Relaxed structures: Fm-3m Mg2Si(110) on F-43m BP(110)

1 cell of Mg2Si(110) on 2 of BP(110), with [1-10] along [001]; the film is strained by +1.3% and +1.3% in the plane and −0.5% along its normal. The learned potential PET-MAD placed the film on the substrate, for up to three pairs of terminations. DFT then relaxed up to 6 Å on each side of the interface, with the rest of the substrate held and the rest of the film rigid, and the same atoms of each slab alone.

The interface (28 B, 20 Mg, 28 P and 10 Si atoms), relaxed in r2SCAN+rVV10:
86
Lattice="0 4.527 0 -6.4021 0 0 0 0 57.6" pbc="T T F"
P -3.201 1.087 7.264
P 0 1.087 7.264
B -4.801 2.029 7.734
B -1.599 2.029 7.734
B -3.201 0.004 8.982
B 0 0.004 8.982
P -4.801 3.427 9.005
P -1.6 3.427 9.005
P -6.401 1.128 10.602
P -3.2 1.128 10.602
B -4.801 2.262 10.615
B -1.599 2.262 10.615
B -3.201 0 12.209
B 0 0 12.209
P -4.802 3.395 12.209
P -1.601 3.395 12.209
P -3.201 1.132 13.809
P 0 1.132 13.809
B -4.802 2.264 13.809
B -1.601 2.264 13.809
B -3.201 0 15.41
B 0 0 15.41
P -4.802 3.395 15.41
P -1.601 3.395 15.41
P -3.201 1.132 17.01
P 0 1.132 17.01
B -4.802 2.264 17.01
B -1.601 2.264 17.01
B -3.201 0 18.611
B 0 0 18.611
P -4.802 3.395 18.611
P -1.601 3.395 18.611
P -3.201 1.132 20.211
P 0 1.132 20.211
B -4.802 2.264 20.211
B -1.601 2.264 20.211
B -3.201 0 21.812
B 0 0 21.812
P -4.802 3.395 21.812
P -1.601 3.395 21.812
P -6.401 1.133 23.426
P -3.201 1.14 23.409
B -4.806 2.268 23.41
B -1.595 2.267 23.41
B 0 0.01 25.044
P -4.81 3.398 25.013
P -1.591 3.397 25.013
B -3.2 4.513 24.992
P -3.2 1.177 26.584
B -4.807 2.258 26.594
B -1.593 2.258 26.595
P -6.401 1.131 26.689
B -3.199 4.324 27.861
P -4.796 3.384 28.228
P -1.603 3.384 28.229
B -6.4 4.509 28.287
Si -6.395 0.409 30.405
Mg -4.865 2.58 30.596
Mg -1.521 2.581 30.597
Mg -4.761 0.352 32.608
Mg -1.624 0.352 32.609
Si -3.193 2.626 32.679
Si -6.393 0.368 34.819
Mg -4.808 2.63 34.846
Mg -1.575 2.631 34.846
Mg -4.789 0.369 37.06
Mg -1.595 0.37 37.059
Si -3.191 2.632 37.059
Si -6.392 0.369 39.283
Mg -4.796 2.634 39.282
Mg -1.588 2.633 39.283
Mg -4.789 0.369 41.507
Mg -1.595 0.37 41.506
Si -3.191 2.632 41.507
Si -6.392 0.369 43.73
Mg -4.796 2.634 43.73
Mg -1.588 2.633 43.731
Mg -4.789 0.369 45.954
Mg -1.595 0.37 45.953
Si -3.191 2.632 45.954
Si -6.393 0.37 48.218
Mg -4.774 2.633 48.19
Mg -1.613 2.633 48.192
Mg -4.654 0.366 50.291
Mg -1.74 0.368 50.289
Si -3.197 2.628 50.407

The strained slab of Fm-3m Mg2Si(110) alone (20 Mg and 10 Si atoms), relaxed in r2SCAN+rVV10:
30
Lattice="0 4.527 0 -6.4021 0 0 0 0 33.6" pbc="T T F"
Si -6.387 0.406 6.799
Mg -4.932 2.673 6.921
Mg -1.44 2.672 6.919
Mg -4.806 0.411 9.018
Mg -1.559 0.411 9.02
Si -3.181 2.675 8.988
Mg -4.799 2.675 11.242
Mg -1.564 2.675 11.242
Si -6.382 0.411 11.272
Mg -4.779 0.412 13.453
Mg -1.585 0.412 13.452
Si -3.181 2.675 13.453
Si -6.382 0.411 15.677
Mg -4.787 2.676 15.676
Mg -1.578 2.675 15.677
Mg -4.779 0.412 17.901
Mg -1.585 0.412 17.9
Si -3.181 2.675 17.9
Si -6.382 0.411 20.124
Mg -4.787 2.676 20.123
Mg -1.578 2.675 20.124
Mg -4.779 0.412 22.348
Mg -1.585 0.412 22.347
Si -3.181 2.675 22.348
Si -6.383 0.412 24.612
Mg -4.764 2.675 24.584
Mg -1.603 2.675 24.586
Mg -4.644 0.409 26.684
Mg -1.73 0.411 26.683
Si -3.187 2.67 26.801
